Relaxed structures: amorphous Zr67N23B10

A learned potential made each cell by melting and quenching, and DFT then relaxed it at 0 K.

A cell of the glass, with its volume free (B10N22Zr65), relaxed in r2SCAN:
97
Lattice="11.8592 0 0 0 11.8592 0 0 0 11.8592" pbc="T T T"
B 10.017 11.75 0.103
Zr 10.07 6.377 0.179
B 5.76 10.064 0.165
Zr 10.8 2.094 0.277
Zr 7.19 8.042 0.35
B 6.714 1.82 0.411
Zr 1.943 1.669 0.572
N 4.826 7.366 0.914
N 0.22 9.469 0.909
Zr 8.174 3.924 0.993
Zr 4.904 0.242 1.106
N 9.272 7.988 1.44
B 6.757 10.532 1.476
Zr 0.338 4.861 1.635
Zr 2.196 10.288 1.865
Zr 8.356 0.746 1.962
Zr 11.234 11.206 2.044
Zr 3.319 3.916 2.097
Zr 5.078 9.111 2.261
Zr 5.575 5.947 2.39
Zr 2.805 7.06 2.391
Zr 6.123 2.737 2.643
Zr 11.393 8.059 2.555
Zr 8.522 9.548 2.75
N 1.247 0.191 2.757
Zr 8.545 6.446 2.861
N 4.069 10.955 2.998
Zr 0.084 1.964 3.336
B 0.978 6.113 3.598
N 10.497 9.826 3.73
N 4.516 7.581 3.753
Zr 2.979 0.838 3.852
Zr 9.102 2.923 4.005
Zr 6.07 11.449 3.951
N 6.958 3.116 4.597
Zr 10.794 5.381 4.558
Zr 9.493 11.68 4.61
Zr 6.555 7.963 4.697
Zr 1.853 4.11 4.844
Zr 3.717 9.601 4.839
Zr 0.561 10.437 4.768
Zr 7.124 5.102 5.132
Zr 4.773 3.129 5.244
B 11.45 3.216 5.439
Zr 9.944 8.355 5.396
Zr 4.047 6.442 5.55
Zr 1.136 7.298 5.704
N 2.91 2.271 5.833
N 2.322 11.283 5.784
Zr 7.214 1.565 5.955
Zr 0.923 1.392 6.306
N 5.093 8.399 6.348
N 11.038 6.475 6.446
N 2.283 5.439 6.534
N 11.709 9.227 6.524
Zr 4.048 0.386 6.734
Zr 6.52 10.083 6.819
N 5.425 2.196 7.157
Zr 9.828 10.705 7.212
Zr 0.322 4.706 7.317
Zr 9.872 2.507 7.418
Zr 9.157 5.688 7.376
N 11.309 0.717 7.845
Zr 3.658 9.181 7.879
Zr 0.838 10.712 7.883
Zr 5.936 7.01 7.977
Zr 3.311 2.997 8.067
Zr 6.458 3.861 8.137
Zr 11.484 7.782 8.273
N 4.906 10.976 8.301
Zr 2.831 6.308 8.51
Zr 6.497 0.711 8.635
N 8.759 4.047 8.836
B 7.928 10.656 8.837
Zr 8.589 8.452 9.191
B 4.437 4.698 9.263
Zr 0.778 1.836 9.4
N 4.2 7.848 9.424
B 11.085 9.729 9.505
Zr 10.09 0.043 9.599
Zr 5.888 9.528 9.738
Zr 10.829 4.42 9.906
Zr 3.644 0.223 9.956
N 6.759 7.437 10.096
Zr 7.87 5.572 10.185
N 2.798 2.335 10.256
Zr 8.271 2.474 10.343
Zr 2.052 4.46 10.815
B 6.106 1.16 10.862
Zr 4.941 6.261 10.929
Zr 0.803 10.841 11.008
Zr 4.811 3.038 11.116
Zr 7.691 11.274 11.298
N 0.181 5.555 11.39
Zr 3.668 8.832 11.409
Zr 0.87 7.644 11.608
Zr 10.103 9.356 11.719

A cell of the glass, with its volume free (B10N24Zr69), relaxed in r2SCAN:
103
Lattice="12.0663 0 0 0 12.0663 0 0 0 12.0663" pbc="T T T"
Zr 10.73 10.405 0.002
Zr 8.009 2.153 0.283
N 5.111 9.585 0.272
Zr 6.683 4.729 0.356
N 11.694 3.568 0.513
Zr 5.888 7.532 0.896
N 2.584 11.278 0.955
Zr 3.078 9.029 1.084
N 3.487 4.07 1.277
B 10.475 7.378 1.394
N 6.291 2.903 1.527
Zr 1.618 2.976 1.515
Zr 9.389 11.899 1.625
Zr 11.872 5.44 1.655
Zr 8.83 8.95 2.049
Zr 6.417 0.806 2.084
Zr 5.969 10.108 2.098
Zr 0.855 12.025 2.071
Zr 8.598 6.03 2.251
N 8.593 1.631 2.448
Zr 10.643 2.596 2.378
Zr 0.511 8.401 2.526
Zr 4.612 3.164 2.832
Zr 2.766 5.734 2.79
Zr 3.816 11.954 2.884
B 6.801 8.086 3.23
N 0.527 2.088 3.354
Zr 7.691 3.356 3.526
B 10.071 4.601 3.607
N 0.758 6.394 3.565
Zr 4.317 8.404 3.741
Zr 5.909 5.845 3.829
Zr 10.715 6.81 4.198
Zr 10.686 10.318 4.194
Zr 0.556 4.218 4.328
Zr 7.448 10.405 4.344
Zr 8.682 0.767 4.466
Zr 2.322 1.684 4.589
B 8.716 5.369 4.633
N 3.879 6.381 4.585
N 5.768 3.747 4.699
Zr 2.112 10.349 4.851
Zr 11.525 1.353 5.233
N 3.722 12.046 5.152
Zr 1.867 7.183 5.429
Zr 5.45 1.578 5.478
Zr 3.767 4.371 5.628
Zr 7.928 7.741 5.579
N 3.564 8.854 5.752
Zr 5.141 10.561 5.918
Zr 10.074 3.845 5.969
B 9.36 6.038 6.127
N 7.047 12.036 6.149
Zr 4.966 7.167 6.438
N 3.437 2.391 6.544
Zr 7.04 4.579 6.456
Zr 10.798 8.226 6.639
Zr 0.088 10.975 6.741
Zr 8.74 10.803 7.039
Zr 2.922 0.248 7.21
Zr 8.085 1.709 7.192
N 8.825 8.63 7.501
Zr 1.451 2.823 7.644
N 8.679 3.725 7.831
Zr 3.413 9.313 7.82
Zr 0.048 5.717 7.961
Zr 4.584 2.634 8.475
N 4.723 7.621 8.524
Zr 6.841 8.741 8.459
Zr 9.132 5.81 8.582
Zr 3.15 5.877 8.677
Zr 5.977 11.784 8.714
Zr 10.541 2.867 8.85
Zr 0.849 8.578 8.792
N 7.851 10.594 9.209
Zr 11.746 11.904 9.267
Zr 9.818 9.285 9.377
N 0.406 2.095 9.614
Zr 7.359 3.402 9.603
N 10.879 4.884 9.602
Zr 6.066 6.191 9.684
Zr 8.812 0.343 10.014
B 3.082 3.733 10.043
B 1.404 6.539 10.115
N 4.808 1.088 10.214
B 4.608 4.458 10.179
Zr 2.382 1.344 10.264
N 11.756 9.68 10.287
N 7.954 5.366 10.531
Zr 4.438 8.686 10.478
Zr 0.703 4.178 10.603
B 6.264 1.178 10.678
N 6.616 8.087 10.711
B 2.198 7.907 10.768
Zr 1.568 10.475 11.248
Zr 7.176 10.134 11.3
Zr 9.83 4.442 11.491
Zr 8.534 7.283 11.452
Zr 11.9 7.682 11.476
Zr 11.476 1.525 11.622
Zr 4.637 2.734 11.833
Zr 3.2 5.695 11.799
Zr 4.452 11.601 11.828

A cell of the glass, with its volume free (B10N22Zr65), relaxed in r2SCAN:
97
Lattice="11.8525 0 0 0 11.8525 0 0 0 11.8525" pbc="T T T"
Zr 1.237 10.282 0.177
Zr 3.651 0.585 0.43
Zr 10.569 3.859 0.357
N 8.76 2.733 0.752
N 0.918 3.605 0.833
Zr 6.683 2.124 1.041
Zr 3.031 4.251 1.115
N 11.282 6.058 1.071
B 3.462 10.233 1.143
Zr 9.553 0.802 1.234
Zr 6.974 7.781 1.199
Zr 3.842 7.852 1.368
N 9.208 8.488 1.446
Zr 0.793 1.611 1.763
B 7.506 11.838 1.847
Zr 6.003 5.029 1.935
Zr 0.916 7.565 1.865
Zr 5.429 10.666 2.395
Zr 9.702 6.782 2.633
Zr 0.295 4.739 2.702
N 5.406 7.118 2.752
Zr 8.711 3.548 2.924
N 6.473 3.099 2.997
Zr 8.242 9.789 2.966
Zr 11.049 9.68 3.081
Zr 4.336 2.499 3.198
Zr 2.286 10.129 3.212
N 2.596 7.817 3.28
Zr 3.588 5.739 3.503
N 10.226 4.812 3.645
Zr 6.843 1.039 3.959
Zr 9.426 0.263 4.597
Zr 6.79 6.924 4.558
Zr 1.982 3.186 4.678
Zr 4.296 8.564 4.687
N 4.109 3.899 4.854
B 8.837 8.331 4.886
Zr 10.928 2.902 4.97
Zr 6.423 3.978 5.035
Zr 1.298 7.537 5.036
B 0.62 9.755 5.017
Zr 0.726 0.223 5.102
Zr 4.265 11.685 5.186
Zr 9.74 6.023 5.331
B 8.502 2.469 5.367
Zr 7.175 10.058 5.914
Zr 3.62 5.612 6.256
N 7.625 5.583 6.273
Zr 10.572 9.639 6.372
N 4.706 9.984 6.378
N 3.024 7.811 6.48
Zr 4.127 2.46 6.636
N 8.923 11.289 6.619
Zr 0.424 4.893 6.762
Zr 2.255 9.964 6.874
Zr 7.133 1.512 7.129
N 11.027 3.12 7.239
Zr 10.201 1.081 7.375
Zr 8.912 4.078 7.383
Zr 1.148 1.995 7.522
Zr 8.052 7.451 7.521
Zr 5.036 8.115 7.577
Zr 5.97 5.069 7.826
B 0.337 11.486 7.834
N 6.977 9.416 8.002
Zr 5.374 10.947 8.29
Zr 2.026 7.336 8.455
Zr 10.795 6.712 8.581
N 2.94 2.125 8.77
Zr 2.753 4.362 8.82
Zr 8.601 10.8 8.805
N 0.78 5.564 8.873
B 7.069 3.449 9.041
N 6.426 6.807 9.025
Zr 11.185 3.782 9.329
Zr 11.719 9.497 9.372
Zr 2.415 11.832 9.415
Zr 5.018 1.864 9.471
B 9.426 8.575 9.63
B 2.148 9.427 9.802
Zr 6.963 8.631 10.083
Zr 8.5 2.094 10.34
Zr 7.764 5.379 10.305
N 4.569 11.767 10.313
Zr 11.268 0.504 10.384
Zr 4.626 6.569 10.374
Zr 1.691 2.623 10.828
Zr 4.207 9.695 10.821
N 9.101 0.076 10.921
B 2.071 8.079 10.853
Zr 5.236 3.855 11.014
Zr 0.985 5.867 11.123
Zr 6.793 11.57 11.27
N 1.522 0.577 11.495
Zr 9.973 7.082 11.528
N 5.425 8.097 11.675
Zr 9.546 9.954 11.758

A cell of the glass, with its volume free (B10N24Zr69), relaxed in r2SCAN:
103
Lattice="12.0678 0 0 0 12.0678 0 0 0 12.0678" pbc="T T T"
Zr 6.636 9.229 0.045
B 10.559 0.65 0.111
N 4.165 0.841 0.072
N 4.338 5.39 0.346
Zr 9.321 7.352 0.636
N 7.356 11.228 0.557
B 4.39 9.6 0.668
N 9.889 5.087 0.861
Zr 4.338 2.959 1.244
Zr 2.262 0.519 1.333
Zr 10.571 2.973 1.297
Zr 6.33 5.967 1.253
Zr 8.391 0.895 1.361
Zr 5.347 11.626 1.458
Zr 2.373 9.177 1.746
N 0.823 10.804 1.721
N 7.347 8.059 1.785
Zr 11.315 9.105 2.046
Zr 11.197 0.055 2.264
Zr 1.372 3.603 2.278
Zr 3.574 5.866 2.439
Zr 7.057 3.208 2.634
Zr 5.219 8.504 2.644
N 5.21 4.383 2.746
N 2.792 2.015 2.849
Zr 0.449 6.466 2.759
N 10.35 7.232 2.818
Zr 7.872 10.135 2.758
Zr 9.57 5.143 3.058
B 11.383 3.572 3.486
N 0.787 8.459 3.568
B 5.507 10.638 3.716
Zr 8.116 7.503 3.776
N 2.108 5.072 3.899
Zr 1.309 10.641 3.921
Zr 7.005 0.548 4.007
Zr 3.873 0.425 4.196
Zr 0.848 1.557 4.247
Zr 3.724 3.42 4.246
Zr 9.541 2.373 4.445
B 4.045 9.924 4.379
N 8.087 4 4.543
Zr 6.24 5.326 4.476
N 8.977 9.196 4.66
Zr 9.782 11.12 4.874
Zr 10.93 8.127 5.115
Zr 2.264 8.219 5.091
N 2.089 0.026 5.429
Zr 0.508 4.358 5.356
Zr 5.301 8.048 5.564
Zr 6.562 2.627 5.792
N 7.216 6.801 5.828
Zr 3.218 5.776 5.951
Zr 6.19 10.796 6.013
Zr 8.894 5.37 6.282
Zr 0.242 11.35 6.414
Zr 3.236 10.665 6.708
Zr 8.117 8.561 6.781
Zr 2.307 1.6 6.911
Zr 11.196 2.013 7.072
N 3.921 7.497 7.143
Zr 8.408 0.591 7.195
N 11.455 4.227 7.305
B 10.078 7.594 7.339
Zr 5.954 5.974 7.613
Zr 4.258 3.577 7.804
Zr 11.926 6.35 7.817
Zr 10.374 10.337 7.939
Zr 5.324 0.582 8.191
B 9.319 6.56 8.469
Zr 5.015 8.833 8.618
Zr 7.263 3.028 8.672
Zr 1.195 3.743 8.753
Zr 1.434 9.375 8.766
B 3.039 12.024 8.767
B 8.202 5.257 8.873
Zr 2.963 6.422 8.931
Zr 10.175 3.964 9.058
Zr 0.71 0.308 9.197
N 7.42 0.739 9.226
N 0.624 7.58 9.394
Zr 7.673 10.558 9.427
N 5.264 2.498 9.521
N 5.091 6.708 9.601
N 3.11 4.282 9.675
Zr 10.344 8.272 9.902
Zr 9.441 1.06 10.113
B 9.412 5.999 10.085
Zr 7.247 7.14 10.104
Zr 3.313 1.939 10.38
Zr 5.162 4.617 10.527
Zr 3.631 10.833 10.834
N 8.418 8.811 10.927
Zr 6.264 1.272 11.097
Zr 0.248 2.198 11.359
Zr 11.385 5.236 11.387
Zr 0.886 7.67 11.537
Zr 8.318 4.318 11.607
Zr 4.187 7.48 11.555
Zr 2.355 4.761 11.714
Zr 0.281 10.761 11.691
Zr 9.392 10.553 11.941
N 11.035 8.936 11.959

A cell of the glass, with its volume free (B10N22Zr65), relaxed in r2SCAN:
97
Lattice="11.8294 0 0 0 11.8294 0 0 0 11.8294" pbc="T T T"
N 11.16 9.509 0.034
N 3.915 3.412 0.221
Zr 1.504 10.105 0.244
Zr 9.138 2.289 0.413
N 4.008 9.158 0.361
Zr 6.43 8.879 0.628
Zr 0.55 1.285 0.662
Zr 7.361 5.513 0.889
Zr 11.805 7.385 0.996
Zr 5.829 2.358 1.055
N 10.183 0.515 1.161
Zr 4.446 11.38 1.204
N 8.514 9.457 1.408
Zr 4.432 5.102 1.527
Zr 8.044 11.495 1.728
Zr 10.731 10.279 1.944
Zr 10.537 4.584 2.009
Zr 2.968 2.542 2.135
Zr 4.114 8.086 2.223
N 6.075 10.504 2.221
N 6.322 7.461 2.259
Zr 8.689 7.721 2.626
B 1.052 11.546 2.552
N 4.534 1.245 2.73
B 0.612 2.973 2.759
N 8.392 5.455 2.794
Zr 7.9 3.255 2.983
B 1.139 1.332 3.191
Zr 10.443 1.411 3.158
Zr 1.772 5.51 3.204
Zr 1.52 9.06 3.225
N 3.967 6.131 3.288
Zr 6.307 0.535 3.751
N 8.393 1.086 3.792
Zr 6.296 6.021 3.913
Zr 6.147 9.337 3.993
Zr 3.15 11.75 3.965
B 3.7 9.385 4.226
Zr 4.824 2.812 4.622
N 1.458 7.352 4.711
Zr 9.235 5.598 4.823
Zr 11.118 8.061 4.894
Zr 0.308 11.366 4.91
Zr 11.153 3.657 4.993
Zr 3.661 7.167 5.065
Zr 9 11.167 5.098
Zr 1.898 2.684 5.209
Zr 8.021 2.475 5.638
B 4.381 10.137 5.575
Zr 8.096 8.076 5.72
Zr 1.959 9.314 6.079
Zr 0.996 5.883 6.296
Zr 6.226 11.445 6.599
N 3.606 2.689 6.732
Zr 4.093 4.82 6.8
Zr 3.086 0.447 7.068
Zr 11.586 1.376 7.127
Zr 6.947 5.261 7.189
B 0.297 3.714 7.346
N 1.145 11.145 7.369
Zr 5.32 8.612 7.457
Zr 11.074 10.121 7.568
N 7.739 3.099 7.723
Zr 9.807 4.122 7.725
B 0.366 7.861 7.68
Zr 5.55 2.4 7.867
Zr 9.774 7.052 7.877
Zr 8.778 1.133 8.167
N 5.275 6.27 8.293
Zr 8.26 9.737 8.315
Zr 3.138 6.78 8.509
Zr 2.243 3.225 8.563
B 5.089 0.146 8.741
Zr 2.097 9.356 8.704
B 6.095 10.575 8.793
N 8.383 5.584 8.927
Zr 0.483 5.742 9.21
Zr 1.337 0.238 9.615
Zr 6.838 6.948 9.744
Zr 11.086 2.646 9.925
Zr 7.691 3.55 9.889
Zr 11.653 8.476 10.015
B 6.577 9.483 9.985
N 2.535 5.339 10.08
N 8.932 1.55 10.25
Zr 4.612 4.655 10.222
Zr 4.25 10.151 10.294
Zr 6.941 0.263 10.521
N 1.449 2.299 10.527
Zr 3.803 1.626 10.699
Zr 9.692 5.764 10.742
Zr 10.311 11.598 10.834
Zr 9.078 8.934 11.255
Zr 2.821 7.348 11.405
N 2.796 11.724 11.4
N 7.933 7.169 11.608
Zr 1.748 4.127 11.681

A cell of the glass, with its volume free (B10N24Zr69), relaxed in r2SCAN:
103
Lattice="12.1189 0 0 0 12.1189 0 0 0 12.1189" pbc="T T T"
Zr 0.466 0.803 0.045
Zr 10.756 3.65 0.065
Zr 4.739 4.854 0.242
Zr 1.294 9.793 0.599
Zr 6.023 10.891 0.672
N 11.956 5.339 0.78
N 3.923 6.807 0.793
Zr 9.605 0.895 0.861
Zr 6.286 2.095 1.042
Zr 8.207 8.323 1.075
Zr 1.666 6.533 1.307
Zr 3.322 0.253 1.377
Zr 7.936 4.846 1.351
N 2.133 2.05 1.586
Zr 3.803 8.844 1.623
N 9.406 6.632 1.836
N 1.164 11.64 1.814
Zr 0.827 3.633 1.852
N 5.759 4.19 2.24
N 1.616 8.417 2.355
Zr 8.403 11.057 2.463
Zr 11.079 8.408 2.566
Zr 5.091 6.26 2.75
Zr 11.275 11.393 2.799
Zr 3.852 3.014 2.948
Zr 10.854 5.4 2.881
B 4.441 10.833 2.919
N 8.631 8.883 3.11
Zr 9.927 2.635 3.283
Zr 6.387 9.262 3.427
Zr 1.915 10.271 3.436
Zr 1.13 1.186 3.466
N 8.873 4.498 3.603
N 11.99 3.056 3.783
B 3.552 12.041 3.753
Zr 5.814 0.626 3.891
Zr 8.428 6.787 3.881
Zr 2.218 7.38 4.189
Zr 6.74 3.982 4.307
B 11.674 9.645 4.504
Zr 1.216 4.487 4.674
B 7.325 11.105 4.729
N 4.931 2.645 4.886
Zr 9.316 9.579 4.976
Zr 8.983 0.545 5.33
Zr 4.385 10.262 5.306
N 2.662 9.062 5.426
Zr 3.078 1.275 5.601
Zr 5.855 6.99 5.606
N 7.683 5.788 5.813
Zr 11.552 7.421 5.837
N 1.01 0.699 5.921
Zr 9.599 4.686 5.925
Zr 3.989 4.537 6.023
N 1.581 6.25 5.965
Zr 1.08 10.54 6.039
Zr 11.728 2.193 6.095
Zr 5.714 2.042 6.842
Zr 7.21 10.624 7.09
Zr 8.658 7.341 7.214
Zr 2.512 7.738 7.224
N 4.602 6.351 7.261
N 10.623 6.099 7.384
Zr 0.515 5.062 7.531
Zr 6.669 4.869 7.582
B 0.458 8.79 7.615
Zr 10.64 10.183 7.728
B 9.065 12.009 7.7
B 10.548 0.71 7.811
Zr 8.662 2.275 7.873
Zr 4.227 11.735 7.873
N 4.748 3.624 7.957
N 7.468 8.838 8.137
Zr 1.031 0.33 8.262
Zr 2.709 2.75 8.406
Zr 5.645 7.9 8.515
Zr 3.919 5.347 9.12
Zr 11.281 7.51 9.108
N 2.613 11.071 9.087
Zr 9.818 4.94 9.176
Zr 11.599 2.513 9.475
Zr 1.102 9.773 9.638
Zr 6.655 0.011 9.841
N 1.439 1.601 10.042
Zr 5.443 2.912 9.966
Zr 8.216 9.027 10.089
Zr 9.788 12.072 10.082
Zr 4.14 9.882 10.428
Zr 3.313 0.475 10.478
Zr 7.223 5.685 10.532
Zr 0.79 5.328 10.726
Zr 8.358 2.679 10.899
Zr 2.794 7.462 10.908
N 10.59 1.662 11.227
B 0.356 7.91 11.319
N 9.109 4.832 11.412
Zr 2.522 2.928 11.588
N 6.575 3.78 11.686
Zr 5.682 7.719 11.749
Zr 10.644 9.799 11.827
B 8.388 10.915 11.819
B 7.648 0.355 11.929
Zr 10.342 6.625 11.971
